Relaxed structures from a DFT study of these cases:
- a single W adatom on Ru(0001)
- a 2-atom W cluster on Ru(0001)
- a 3-atom W cluster on Ru(0001)
- a 4-atom W cluster on Ru(0001)
- a 5-atom W cluster on Ru(0001)
- a 6-atom W cluster on Ru(0001)

They can include metastable forms and reference structures, such as a clean host or a free molecule. Learned potentials proposed many of the starting structures, and made any amorphous part.

A slab (Ru64W6), relaxed in PBEsol with the first 32 atoms held:
70
Lattice="10.7644 0 0 5.3822 9.3222 0 0 0 24.8492" pbc="T T F"
Ru 0 0 1.996
Ru 2.692 0 1.996
Ru 5.382 0 1.996
Ru 8.073 0 1.996
Ru 1.345 2.33 1.996
Ru 4.037 2.33 1.996
Ru 6.728 2.33 1.996
Ru 9.419 2.33 1.996
Ru 2.692 4.662 1.996
Ru 5.382 4.662 1.996
Ru 8.073 4.662 1.996
Ru 10.764 4.662 1.996
Ru 4.037 6.992 1.996
Ru 6.728 6.992 1.996
Ru 9.419 6.992 1.996
Ru 12.11 6.992 1.996
Ru 2.692 1.554 4.119
Ru 5.382 1.554 4.119
Ru 8.073 1.554 4.119
Ru 10.764 1.554 4.119
Ru 4.037 3.884 4.119
Ru 6.728 3.884 4.119
Ru 9.419 3.884 4.119
Ru 12.11 3.884 4.119
Ru 5.382 6.215 4.119
Ru 8.073 6.215 4.119
Ru 10.764 6.215 4.119
Ru 13.456 6.215 4.119
Ru 6.728 8.546 4.119
Ru 9.419 8.546 4.119
Ru 12.11 8.546 4.119
Ru 14.801 8.546 4.119
Ru 5.387 0.006 6.227
Ru 8.073 0 6.246
Ru 4.054 2.32 6.214
Ru 6.725 2.323 6.227
Ru 9.418 2.321 6.226
Ru 12.086 2.328 6.22
Ru 5.382 4.669 6.215
Ru 8.074 4.661 6.203
Ru 10.768 4.659 6.22
Ru 13.446 4.683 6.22
Ru 4.039 6.992 6.237
Ru 6.73 6.99 6.218
Ru 9.42 6.992 6.203
Ru 12.118 6.997 6.226
Ru 5.383 9.32 6.237
Ru 8.067 9.319 6.215
Ru 8.075 1.55 8.292
Ru 2.68 1.643 8.333
Ru 5.381 1.555 8.324
Ru 10.758 1.552 8.311
Ru 3.953 3.85 8.333
Ru 13.454 6.221 8.311
Ru 12.114 8.547 8.292
Ru 14.794 8.549 8.3
Ru 6.746 3.836 8.376
Ru 9.367 3.825 8.369
Ru 12.142 3.866 8.361
Ru 8.081 6.21 8.396
Ru 5.361 6.263 8.438
Ru 10.79 6.29 8.369
Ru 6.675 8.54 8.438
Ru 9.47 8.554 8.377
W 2.754 0.036 10.206
W 5.383 4.588 10.206
W 10.586 4.764 10.228
W 7.974 4.646 10.531
W 6.881 6.903 10.528
W 9.383 7.086 10.53

A slab (Ru64W6), relaxed in RPBE with the first 32 atoms held:
70
Lattice="10.9376 0 0 5.4688 9.4723 0 0 0 25.2491" pbc="T T F"
Ru 0 0 2.028
Ru 2.735 0 2.028
Ru 5.469 0 2.028
Ru 8.203 0 2.028
Ru 1.367 2.368 2.028
Ru 4.102 2.368 2.028
Ru 6.837 2.368 2.028
Ru 9.57 2.368 2.028
Ru 2.735 4.737 2.028
Ru 5.469 4.737 2.028
Ru 8.203 4.737 2.028
Ru 10.937 4.737 2.028
Ru 4.102 7.104 2.028
Ru 6.836 7.104 2.028
Ru 9.57 7.104 2.028
Ru 12.305 7.104 2.028
Ru 2.735 1.579 4.185
Ru 5.469 1.579 4.185
Ru 8.203 1.579 4.185
Ru 10.937 1.579 4.185
Ru 4.102 3.947 4.185
Ru 6.836 3.947 4.185
Ru 9.57 3.947 4.185
Ru 12.305 3.947 4.185
Ru 5.469 6.315 4.185
Ru 8.203 6.315 4.185
Ru 10.937 6.315 4.185
Ru 13.672 6.315 4.185
Ru 6.837 8.683 4.185
Ru 9.57 8.683 4.185
Ru 12.305 8.683 4.185
Ru 15.039 8.683 4.185
Ru 2.732 0.001 6.317
Ru 5.457 0.021 6.317
Ru 8.197 0.014 6.304
Ru 1.371 2.37 6.304
Ru 4.107 2.372 6.334
Ru 6.844 2.371 6.346
Ru 9.567 2.37 6.323
Ru 2.752 4.728 6.313
Ru 5.468 4.742 6.344
Ru 10.917 4.725 6.313
Ru 4.106 7.096 6.311
Ru 6.838 7.092 6.323
Ru 9.551 7.118 6.325
Ru 12.312 7.102 6.308
Ru 16.404 9.47 6.319
Ru 8.203 4.721 6.352
Ru 4.095 3.952 8.428
Ru 6.817 3.969 8.428
Ru 12.31 4.069 8.413
Ru 5.456 6.346 8.425
Ru 8.216 6.309 8.428
Ru 10.92 6.33 8.403
Ru 13.669 6.305 8.406
Ru 2.785 1.639 8.53
Ru 5.476 1.577 8.453
Ru 10.918 1.566 8.538
Ru 9.583 3.965 8.505
Ru 6.82 8.596 8.521
Ru 12.211 8.63 8.467
Ru 14.984 8.635 8.49
Ru 9.608 8.665 8.53
Ru 8.19 1.68 8.6
W 2.652 0.101 10.432
W 8.066 0.07 10.371
W 12.305 2.652 10.43
W 16.265 9.254 10.582
W 9.759 2.067 10.806
W 1.026 1.1 12.305

A slab (Ru64W6), relaxed in PBEsol with the first 32 atoms held:
70
Lattice="10.7644 0 0 5.3822 9.3222 0 0 0 24.8492" pbc="T T F"
Ru 0 0 1.996
Ru 2.692 0 1.996
Ru 5.382 0 1.996
Ru 8.073 0 1.996
Ru 1.345 2.33 1.996
Ru 4.037 2.33 1.996
Ru 6.728 2.33 1.996
Ru 9.419 2.33 1.996
Ru 2.692 4.662 1.996
Ru 5.382 4.662 1.996
Ru 8.073 4.662 1.996
Ru 10.764 4.662 1.996
Ru 4.037 6.992 1.996
Ru 6.728 6.992 1.996
Ru 9.419 6.992 1.996
Ru 12.11 6.992 1.996
Ru 2.692 1.554 4.119
Ru 5.382 1.554 4.119
Ru 8.073 1.554 4.119
Ru 10.764 1.554 4.119
Ru 4.037 3.884 4.119
Ru 6.728 3.884 4.119
Ru 9.419 3.884 4.119
Ru 12.11 3.884 4.119
Ru 5.382 6.215 4.119
Ru 8.073 6.215 4.119
Ru 10.764 6.215 4.119
Ru 13.456 6.215 4.119
Ru 6.728 8.546 4.119
Ru 9.419 8.546 4.119
Ru 12.11 8.546 4.119
Ru 14.801 8.546 4.119
Ru -0.001 0 6.216
Ru 2.689 0.001 6.218
Ru 5.374 0.019 6.223
Ru 8.061 0.013 6.204
Ru 1.353 2.335 6.207
Ru 4.042 2.333 6.239
Ru 6.732 2.335 6.246
Ru 9.42 2.334 6.231
Ru 2.71 4.656 6.218
Ru 5.379 4.667 6.243
Ru 10.745 4.652 6.217
Ru 4.041 6.98 6.213
Ru 6.728 6.98 6.228
Ru 9.402 7.005 6.228
Ru 12.113 6.992 6.21
Ru 8.072 4.646 6.253
Ru 5.391 1.551 8.332
Ru 4.035 3.89 8.309
Ru 6.7 3.907 8.3
Ru 12.098 4.005 8.282
Ru 5.369 6.246 8.306
Ru 8.088 6.208 8.304
Ru 10.747 6.232 8.28
Ru 13.457 6.204 8.284
Ru 12.029 8.498 8.342
Ru 14.736 8.509 8.324
Ru 10.762 1.536 8.386
Ru 2.736 1.609 8.401
Ru 9.437 3.906 8.375
Ru 6.709 8.46 8.382
Ru 9.446 8.531 8.382
Ru 8.063 1.651 8.451
W 7.936 0.101 10.235
W 2.604 0.077 10.287
W 12.204 2.666 10.29
W 5.205 8.963 10.405
W 9.674 2.016 10.586
W 0.994 1.052 12.034
